Relaxed structures from a DFT study of the (31-42) twin boundary in WC-type MoP

They can include metastable forms and reference structures, such as a clean host or a free molecule. Learned potentials proposed many of the starting structures, and made any amorphous part.

One form of the boundary (34 Mo and 34 P atoms), relaxed in r2SCAN:
68
Lattice="6.4437 0 0 3.1413 6.4095 0 0 0 24.2896" pbc="T T T"
P 4.87 0.637 0.223
Mo 2.452 0.263 0.476
P 2.423 2.686 0.943
Mo 6.457 2.256 1.149
P 6.434 4.671 1.588
Mo 4.018 4.279 1.884
P 0.852 0.26 2.335
Mo 8.043 6.263 2.54
P 4.831 2.272 2.994
Mo 2.446 1.854 3.229
Mo 6.493 3.864 3.869
P 2.421 4.257 3.918
P 6.441 6.255 4.401
Mo 4.031 5.86 4.647
P 7.189 1.75 5.074
Mo 4.856 1.437 5.231
P 5.468 4.381 6.012
Mo 7.967 5.02 6.333
P 1.648 2.682 6.831
Mo 3.945 2.959 7.198
P 3.997 0.562 7.47
Mo 6.434 0.988 7.668
P 3.141 5.057 8.17
Mo 5.554 5.38 8.42
P 5.622 2.962 8.926
Mo 7.992 3.416 9.124
P 1.591 0.972 9.549
Mo 4.009 1.374 9.815
P 7.142 5.391 10.287
Mo 3.11 5.806 10.504
P 3.16 3.393 10.971
Mo 5.568 3.77 11.225
P 5.578 1.366 11.699
Mo 1.562 1.768 11.879
P 4.715 5.773 12.367
Mo 7.133 6.147 12.621
P 7.162 3.724 13.087
Mo 3.128 4.154 13.293
P 3.151 1.738 13.733
Mo 5.567 2.131 14.029
P 8.733 6.15 14.479
Mo 1.542 0.146 14.684
P 4.754 4.138 15.139
Mo 7.139 4.556 15.373
Mo 3.092 2.545 16.014
P 7.164 2.152 16.062
P 3.144 0.154 16.546
Mo 5.554 0.549 16.792
P 2.396 4.66 17.219
Mo 4.729 4.973 17.376
P 4.117 2.028 18.156
Mo 1.618 1.389 18.478
P 7.937 3.727 18.975
Mo 5.64 3.451 19.343
P 5.588 5.848 19.615
Mo 3.151 5.422 19.813
P 6.443 1.352 20.315
Mo 4.031 1.03 20.565
P 3.963 3.447 21.071
Mo 1.592 2.994 21.269
P 7.994 5.437 21.694
Mo 5.576 5.035 21.96
P 2.443 1.019 22.432
Mo 6.475 0.604 22.649
P 6.425 3.017 23.116
Mo 4.017 2.639 23.37
P 4.007 5.043 23.844
Mo 8.023 4.642 24.024

One form of the boundary (70 Mo and 70 P atoms), relaxed in r2SCAN:
140
Lattice="9.7461 -6.4095 0 3.1413 6.4095 0 0 0 25.0356" pbc="T T T"
P 9.15 -5.505 0.377
P 5.864 0.905 0.406
Mo 3.442 0.49 0.624
Mo 9.869 0.512 0.573
P 6.711 -3.486 1.045
P 3.399 2.892 1.078
Mo 10.743 -3.893 1.303
Mo 7.437 2.53 1.321
P 10.737 -1.46 1.728
P 4.296 -1.476 1.797
Mo 8.325 -1.877 1.981
Mo 5.009 4.499 1.992
P 8.267 0.525 2.444
P 1.804 0.495 2.48
Mo 12.303 0.147 2.702
Mo 5.856 0.136 2.781
P 9.143 -3.853 3.156
P 5.823 2.537 3.205
Mo 6.772 -4.329 3.313
Mo 3.442 2.041 3.382
P 6.702 -1.934 3.806
P 3.369 4.503 3.78
Mo 10.746 -2.264 3.997
Mo 4.362 -2.29 4.07
Mo 8.433 -0.364 4.67
P 10.754 0.109 4.686
Mo 1.734 -0.352 4.798
P 4.167 0.03 4.805
P 8.357 2.085 5.286
P 1.866 2.199 5.329
Mo 9.091 -4.438 5.481
Mo 5.831 1.868 5.488
Mo 6.164 -0.815 5.99
P 12.622 -0.284 6.321
P 4.689 4.05 6.33
P 8.085 -2.238 6.429
Mo 10.469 -1.63 6.787
Mo 3.783 -1.697 6.882
P 7.088 2.304 7.431
P 10.375 -3.993 7.46
Mo 6.305 -3.661 7.512
Mo 2.971 2.735 7.556
P 2.997 0.358 7.93
P 9.493 0.352 7.906
Mo 8.751 -5.671 8.323
Mo 5.407 0.724 8.297
P 5.466 -1.651 8.656
P 11.92 -1.691 8.755
Mo 7.883 -1.269 8.842
Mo 4.559 5.142 8.911
P 7.909 -3.628 9.408
P 4.628 2.749 9.395
Mo 7.022 3.147 9.65
Mo 10.303 -3.257 9.698
P 0.604 0.698 10.121
P 7.044 0.71 10.091
Mo 3.028 1.125 10.298
Mo 9.46 1.133 10.299
P 3.026 -1.268 10.758
P 9.445 -1.252 10.783
Mo 5.447 -0.886 11.02
Mo 11.869 -0.883 11.055
P 5.478 -3.293 11.505
P 2.183 3.113 11.514
Mo 7.877 -2.881 11.739
Mo 4.581 3.525 11.707
P 4.608 1.111 12.176
P 11.026 1.119 12.188
Mo 10.305 -4.901 12.422
Mo 7.023 1.497 12.423
P 7.024 -0.905 12.924
P 3.737 5.505 12.894
Mo 3.018 -0.512 13.09
Mo 9.445 -0.49 13.142
P 9.488 -2.892 13.596
P 6.176 3.486 13.563
Mo 5.451 -2.53 13.839
Mo 2.144 3.893 13.82
P 2.15 1.46 14.245
P 8.591 1.476 14.315
Mo 7.878 -4.499 14.51
Mo 4.563 1.877 14.499
P 4.62 -0.525 14.962
P 11.083 -0.495 14.998
Mo 0.584 -0.147 15.219
Mo 7.031 -0.136 15.299
P 7.065 -2.537 15.723
P 3.745 3.853 15.674
Mo 6.116 4.329 15.83
Mo 9.446 -2.041 15.9
P 9.519 -4.503 16.298
P 6.185 1.934 16.323
Mo 2.141 2.264 16.514
Mo 8.526 2.29 16.588
P 2.133 -0.109 17.204
Mo 4.455 0.364 17.188
P 8.72 -0.03 17.323
Mo 11.154 0.352 17.316
P 11.022 -2.199 17.847
P 4.531 -2.085 17.804
Mo 7.056 -1.868 18.006
Mo 3.796 4.438 17.999
Mo 6.723 0.815 18.508
P 8.198 -4.05 18.848
P 0.265 0.284 18.839
P 4.802 2.238 18.946
Mo 2.418 1.63 19.305
Mo 9.104 1.697 19.4
P 5.8 -2.304 19.948
Mo 6.582 3.661 20.03
P 2.513 3.993 19.978
Mo 9.916 -2.735 20.074
P 3.394 -0.352 20.423
P 9.891 -0.358 20.448
Mo 7.481 -0.724 20.815
Mo 4.136 5.671 20.841
P 7.422 1.651 21.173
P 0.967 1.691 21.272
Mo 8.328 -5.142 21.429
Mo 5.004 1.269 21.36
P 8.259 -2.749 21.913
P 4.978 3.628 21.925
Mo 5.865 -3.147 22.168
Mo 2.584 3.257 22.216
P 5.844 -0.71 22.608
P 12.283 -0.698 22.639
Mo 3.427 -1.133 22.817
Mo 9.859 -1.125 22.815
P 3.442 1.252 23.3
P 9.861 1.268 23.276
Mo 7.441 0.886 23.538
Mo 1.018 0.883 23.573
P 10.704 -3.113 24.032
P 7.409 3.293 24.023
Mo 8.306 -3.525 24.225
Mo 5.01 2.881 24.257
P 1.861 -1.119 24.706
P 8.279 -1.111 24.694
Mo 5.864 -1.497 24.941
Mo 2.582 4.901 24.939

One form of the boundary (70 Mo and 70 P atoms), relaxed in r2SCAN:
140
Lattice="9.585 6.4095 0 -3.3024 6.4095 0 0 0 25.039" pbc="T T T"
P 5.771 7.334 0.223
P -0.672 7.313 0.278
Mo 3.344 6.926 0.438
Mo 0.212 0.506 0.477
P 0.187 2.907 0.941
P 3.312 9.339 0.899
Mo 0.907 8.941 1.167
Mo 7.358 8.945 1.174
P 4.211 4.959 1.59
P -2.233 4.947 1.655
Mo 4.923 10.942 1.83
Mo 1.8 4.519 1.858
P 1.741 6.935 2.309
P 8.163 6.925 2.335
Mo 5.77 6.577 2.556
Mo -0.663 6.548 2.652
P 5.745 8.984 3.018
P 2.61 2.542 3.052
Mo 0.232 2.041 3.239
Mo 3.368 8.508 3.171
P 6.584 4.524 3.615
P 0.177 4.472 3.689
Mo 4.219 4.138 3.85
Mo 7.415 10.552 3.939
Mo 1.906 6.057 4.542
P 4.226 6.518 4.542
Mo 8.099 6.058 4.645
P -2.351 6.458 4.671
P 1.792 8.554 5.151
P 8.27 8.558 5.183
Mo 5.728 8.345 5.319
Mo 2.587 1.925 5.351
Mo -0.362 5.609 5.867
P 4.599 10.435 6.119
P 6.083 6.093 6.165
P 1.562 4.173 6.312
Mo 3.953 4.713 6.652
Mo 6.826 11.159 6.738
P 0.583 8.718 7.287
P 6.978 8.778 7.321
Mo -0.242 2.764 7.394
Mo 2.925 9.11 7.388
P 2.986 6.72 7.763
P 9.341 6.785 7.793
Mo -1.134 7.149 8.149
Mo 5.396 7.099 8.195
P -1.073 4.772 8.52
P 5.423 4.682 8.608
Mo 1.357 5.126 8.702
Mo 4.491 11.546 8.795
P 1.393 2.758 9.253
P 4.549 9.16 9.265
Mo 3.797 3.125 9.519
Mo 6.932 9.565 9.543
P 0.522 7.105 9.931
P 6.978 7.106 10.004
Mo 2.949 7.52 10.149
Mo -0.194 1.132 10.167
P 2.942 5.13 10.617
P 6.078 11.56 10.649
Mo -1.083 5.521 10.878
Mo 5.359 5.512 10.916
P -1.042 3.113 11.374
P 2.106 9.507 11.364
Mo 1.363 3.511 11.576
Mo 4.5 9.935 11.588
P 1.379 1.096 12.035
P 4.517 7.525 12.049
Mo 0.497 7.895 12.259
Mo 6.933 7.91 12.307
P 0.512 5.485 12.742
P 6.954 5.506 12.797
Mo 2.939 5.893 12.958
Mo 6.07 12.313 12.996
P 2.97 3.48 13.418
P 6.096 9.912 13.461
Mo -1.076 3.875 13.693
Mo 5.375 3.878 13.686
P 2.072 7.86 14.109
P 8.516 7.872 14.174
Mo 1.36 1.877 14.35
Mo 4.483 8.3 14.378
P 4.542 5.884 14.829
P -1.881 5.894 14.854
Mo 0.513 6.242 15.075
Mo 6.946 6.271 15.171
P 0.537 3.835 15.538
P 3.672 10.277 15.572
Mo 2.914 4.311 15.69
Mo 6.051 10.778 15.759
P -0.301 8.295 16.135
P 6.105 8.347 16.209
Mo 2.063 8.681 16.369
Mo -1.133 2.267 16.459
P 2.056 6.302 17.061
Mo 4.377 6.762 17.061
P 8.633 6.361 17.191
Mo -1.816 6.761 17.165
P -1.988 4.261 17.703
P 4.491 4.265 17.67
Mo 0.554 4.474 17.838
Mo 3.696 10.894 17.871
Mo 6.645 7.21 18.387
P 1.683 2.384 18.639
P 0.199 6.726 18.685
P 4.721 8.646 18.831
Mo 2.329 8.106 19.171
Mo -0.544 1.66 19.258
P -0.695 4.041 19.84
P 5.699 4.101 19.807
Mo 3.358 3.709 19.907
Mo 6.525 10.055 19.914
P -3.058 6.034 20.313
P 3.296 6.099 20.283
Mo 0.886 5.72 20.714
Mo 7.416 5.67 20.669
P 7.355 8.047 21.04
P 0.859 8.137 21.128
Mo 4.926 7.693 21.221
Mo 1.791 1.273 21.315
P 1.733 3.659 21.785
P 4.889 10.061 21.772
Mo 2.486 9.694 22.039
Mo -0.649 3.254 22.062
P -0.696 5.713 22.524
P 5.761 5.714 22.45
Mo 3.334 5.299 22.669
Mo 6.477 11.687 22.686
P 3.34 7.689 23.136
P 0.205 1.259 23.168
Mo 0.923 7.307 23.435
Mo 7.365 7.299 23.397
P 4.177 3.312 23.883
P 7.324 9.706 23.894
Mo 1.783 2.884 24.107
Mo 4.919 9.309 24.095
P 1.765 5.294 24.568
P 4.903 11.723 24.555
Mo -0.65 4.909 24.827
Mo 5.785 4.924 24.778

One form of the boundary (34 Mo and 34 P atoms), relaxed in r2SCAN:
68
Lattice="6.4437 0 0 3.1413 6.4095 0 0 0 24.6993" pbc="T T T"
P 2.638 0.946 0.241
Mo 6.659 0.563 0.458
P 6.632 2.975 0.91
Mo 4.225 2.564 1.154
P 4.225 5.002 1.601
Mo 8.245 4.582 1.834
P 5.055 0.559 2.338
Mo 2.639 0.183 2.604
P 2.593 2.594 2.985
Mo 6.679 2.133 3.164
P 6.64 4.566 3.69
Mo 4.236 4.157 3.853
Mo 8.311 6.064 4.613
P 1.142 0.015 4.769
P 5.034 2.116 5.07
Mo 2.511 1.974 5.262
P 7.863 4.101 6.088
Mo 3.721 4.671 6.54
P 3.844 2.225 7.15
Mo 6.18 2.669 7.262
P 6.217 0.285 7.609
Mo 2.177 0.689 7.982
P 5.381 4.718 8.339
Mo 7.785 5.071 8.609
P 1.407 2.68 9.093
Mo 3.792 3.108 9.345
P 3.819 0.655 9.767
Mo 6.24 1.078 9.978
P 2.934 5.095 10.459
Mo 5.355 5.484 10.704
P 5.405 3.076 11.181
Mo 7.799 3.473 11.398
P 1.372 1.06 11.867
Mo 3.792 1.455 12.087
P 6.947 5.463 12.591
Mo 2.925 5.847 12.808
P 2.953 3.434 13.26
Mo 5.36 3.845 13.503
P 5.36 1.408 13.95
Mo 1.34 1.828 14.183
P 4.53 5.851 14.688
Mo 6.946 6.226 14.953
P 6.992 3.816 15.334
Mo 2.906 4.277 15.514
P 2.945 1.843 16.04
Mo 5.349 2.253 16.203
Mo 1.274 0.345 16.962
P 8.443 6.394 17.118
P 4.551 4.294 17.42
Mo 7.074 4.435 17.612
P 1.722 2.308 18.438
Mo 5.864 1.738 18.89
P 5.741 4.185 19.499
Mo 3.405 3.741 19.612
P 3.368 6.124 19.959
Mo 7.408 5.721 20.331
P 4.204 1.692 20.688
Mo 1.8 1.338 20.959
P 8.178 3.73 21.442
Mo 5.793 3.302 21.695
P 5.766 5.755 22.117
Mo 3.345 5.331 22.328
P 6.651 1.315 22.808
Mo 4.23 0.926 23.054
P 4.18 3.333 23.531
Mo 1.786 2.937 23.748
P 8.213 5.349 24.217
Mo 5.793 4.955 24.437

One form of the boundary (34 Mo and 34 P atoms), relaxed in r2SCAN:
68
Lattice="6.4437 0 0 3.1413 6.4095 0 0 0 24.6031" pbc="T T T"
P 3.942 1.641 0.235
Mo 1.525 1.282 0.487
P 7.953 3.691 0.964
Mo 5.55 3.27 1.129
P 5.51 5.688 1.613
Mo 3.075 5.329 1.878
P 6.384 1.307 2.392
Mo 3.986 0.876 2.564
P 3.928 3.329 2.889
Mo 1.51 2.913 3.293
Mo 5.585 4.858 3.92
P 7.96 5.279 3.856
P 2.336 0.854 4.393
Mo 6.323 0.528 4.731
Mo 3.897 2.551 5.107
P 6.319 2.863 5.409
P 4.057 4.998 5.778
Mo 8.147 4.213 6.095
P 2.406 1.799 6.895
Mo 4.943 1.913 7.305
P 7.911 6.01 7.598
Mo 3.955 6.322 7.837
P 4.11 3.972 8.356
Mo 6.474 4.36 8.676
P 6.543 1.975 9.088
Mo 2.474 2.369 9.284
P 5.633 6.36 9.707
Mo 4.924 0.348 9.982
P 8.072 4.345 10.452
Mo 4.04 4.762 10.669
P 4.088 2.349 11.126
Mo 6.483 2.748 11.403
P 6.505 0.339 11.849
Mo 2.474 0.756 12.043
P 5.643 4.769 12.537
Mo 8.06 5.128 12.789
P 1.632 2.719 13.266
Mo 4.035 3.14 13.431
P 4.075 0.722 13.915
Mo 6.51 1.08 14.179
P 3.201 5.103 14.693
Mo 5.599 5.533 14.866
P 5.657 3.081 15.19
Mo 8.075 3.496 15.595
P 1.625 1.13 16.158
Mo 4 1.551 16.222
P 7.249 5.556 16.694
Mo 3.262 5.882 17.033
Mo 5.688 3.858 17.409
P 3.266 3.547 17.711
P 5.528 1.411 18.08
Mo 1.438 2.196 18.396
P 7.179 4.61 19.196
Mo 4.642 4.496 19.606
P 1.674 0.4 19.9
Mo 5.63 0.088 20.139
P 5.475 2.437 20.658
Mo 3.111 2.049 20.978
P 3.042 4.434 21.39
Mo 7.111 4.041 21.585
P 3.952 0.049 22.009
Mo 4.661 6.061 22.283
P 1.513 2.065 22.754
Mo 5.545 1.648 22.971
P 5.497 4.06 23.427
Mo 3.102 3.661 23.704
P 3.08 6.071 24.151
Mo 7.111 5.654 24.345

The cleaved cell (34 Mo and 34 P atoms, net moment 1.2 μB), relaxed in r2SCAN:
68
Lattice="6.4437 0 0 3.1413 6.4095 0 0 0 37.2896" pbc="T T F"
P 5.741 4.049 6.897
Mo 7.848 4.914 7.405
P 1.56 2.495 7.538
Mo 3.965 3.015 7.975
P 3.954 0.651 8.16
Mo 6.341 1.013 8.632
P 3.212 5.053 8.98
Mo 5.609 5.393 9.207
P 5.597 2.995 9.736
Mo 8.02 3.409 9.894
P 1.589 0.982 10.359
Mo 3.995 1.394 10.616
P 7.162 5.404 11.075
Mo 3.117 5.807 11.319
P 3.15 3.397 11.779
Mo 5.564 3.793 12.031
P 5.574 1.39 12.503
Mo 1.551 1.772 12.703
P 4.713 5.779 13.177
Mo 7.138 6.158 13.419
P 7.159 3.735 13.893
Mo 3.126 4.158 14.107
P 3.15 1.742 14.541
Mo 5.566 2.143 14.836
P 8.731 6.158 15.282
Mo 1.543 0.155 15.49
P 4.752 4.147 15.952
Mo 7.136 4.567 16.181
Mo 3.092 2.553 16.823
P 7.164 2.164 16.871
P 3.142 0.164 17.355
Mo 5.549 0.561 17.593
P 2.394 4.671 18.026
Mo 4.728 4.985 18.188
P 4.116 2.032 18.968
Mo 1.61 1.403 19.287
P 7.931 3.74 19.782
Mo 5.634 3.464 20.152
P 5.578 5.864 20.427
Mo 3.144 5.435 20.623
P 6.438 1.366 21.125
Mo 4.025 1.046 21.381
P 3.956 3.461 21.88
Mo 1.588 3.009 22.081
P 7.987 5.452 22.507
Mo 5.567 5.05 22.767
P 2.434 1.033 23.241
Mo 6.464 0.621 23.462
P 6.416 3.038 23.921
Mo 4.013 2.648 24.177
P 3.993 5.055 24.641
Mo 8.014 4.649 24.843
P 4.863 0.646 25.34
Mo 2.453 0.266 25.56
P 2.412 2.679 26.046
Mo 6.428 2.287 26.246
P 6.435 4.678 26.737
Mo 4.013 4.288 26.957
P 0.836 0.306 27.372
Mo 8.024 6.275 27.665
P 4.828 2.303 28.125
Mo 2.46 1.853 28.362
P 2.467 4.262 28.932
Mo 6.503 3.798 29
Mo 3.862 6.069 29.578
P 6.384 6.173 29.662
Mo 5.162 1.201 30.141
P 7.426 2.032 30.393

The cleaved cell (34 Mo and 34 P atoms, net moment 2.1 μB), relaxed in r2SCAN:
68
Lattice="6.4437 0 0 3.1413 6.4095 0 0 0 37.2896" pbc="T T F"
P 1.518 2.457 7.04
Mo 7.843 4.857 6.995
Mo 3.881 2.943 7.539
P 3.906 0.596 7.635
Mo 6.355 0.995 8.157
P 3.249 5.053 8.396
Mo 5.604 5.412 8.788
P 5.64 3.015 9.185
Mo 8.065 3.391 9.396
P 1.604 0.985 9.873
Mo 4.028 1.411 10.083
P 7.2 5.4 10.594
Mo 3.15 5.806 10.805
P 3.191 3.402 11.276
Mo 5.595 3.788 11.529
P 5.602 1.384 11.989
Mo 1.579 1.779 12.203
P 4.745 5.786 12.676
Mo 7.163 6.158 12.932
P 7.19 3.738 13.394
Mo 3.159 4.161 13.604
P 3.181 1.748 14.041
Mo 5.598 2.142 14.33
P 8.765 6.16 14.785
Mo 1.574 0.159 14.987
P 4.782 4.148 15.447
Mo 7.165 4.571 15.678
Mo 3.117 2.558 16.323
P 7.19 2.167 16.367
P 3.171 0.17 16.854
Mo 5.579 0.563 17.098
P 2.423 4.673 17.525
Mo 4.758 4.989 17.684
P 4.139 2.036 18.466
Mo 1.631 1.409 18.787
P 7.952 3.748 19.281
Mo 5.656 3.469 19.65
P 5.602 5.869 19.921
Mo 3.164 5.443 20.121
P 6.46 1.373 20.626
Mo 4.047 1.049 20.873
P 3.975 3.465 21.373
Mo 1.605 3.016 21.581
P 8.01 5.458 22.008
Mo 5.588 5.054 22.262
P 2.453 1.037 22.731
Mo 6.485 0.629 22.962
P 6.436 3.045 23.433
Mo 4.029 2.654 23.669
P 4.012 5.06 24.132
Mo 8.035 4.667 24.35
P 4.881 0.658 24.828
Mo 2.467 0.267 25.057
P 2.43 2.682 25.537
Mo 6.468 2.286 25.755
P 6.45 4.699 26.241
Mo 4.019 4.297 26.452
P 0.874 0.287 26.894
Mo 8.062 6.282 27.146
P 4.855 2.295 27.582
Mo 2.463 1.864 27.837
P 2.446 4.283 28.387
Mo 6.474 3.892 28.542
Mo 4.052 5.867 29.131
P 6.525 6.301 29.107
P 7.246 1.776 29.733
Mo 4.924 1.608 29.775
P 4.614 3.86 30.294
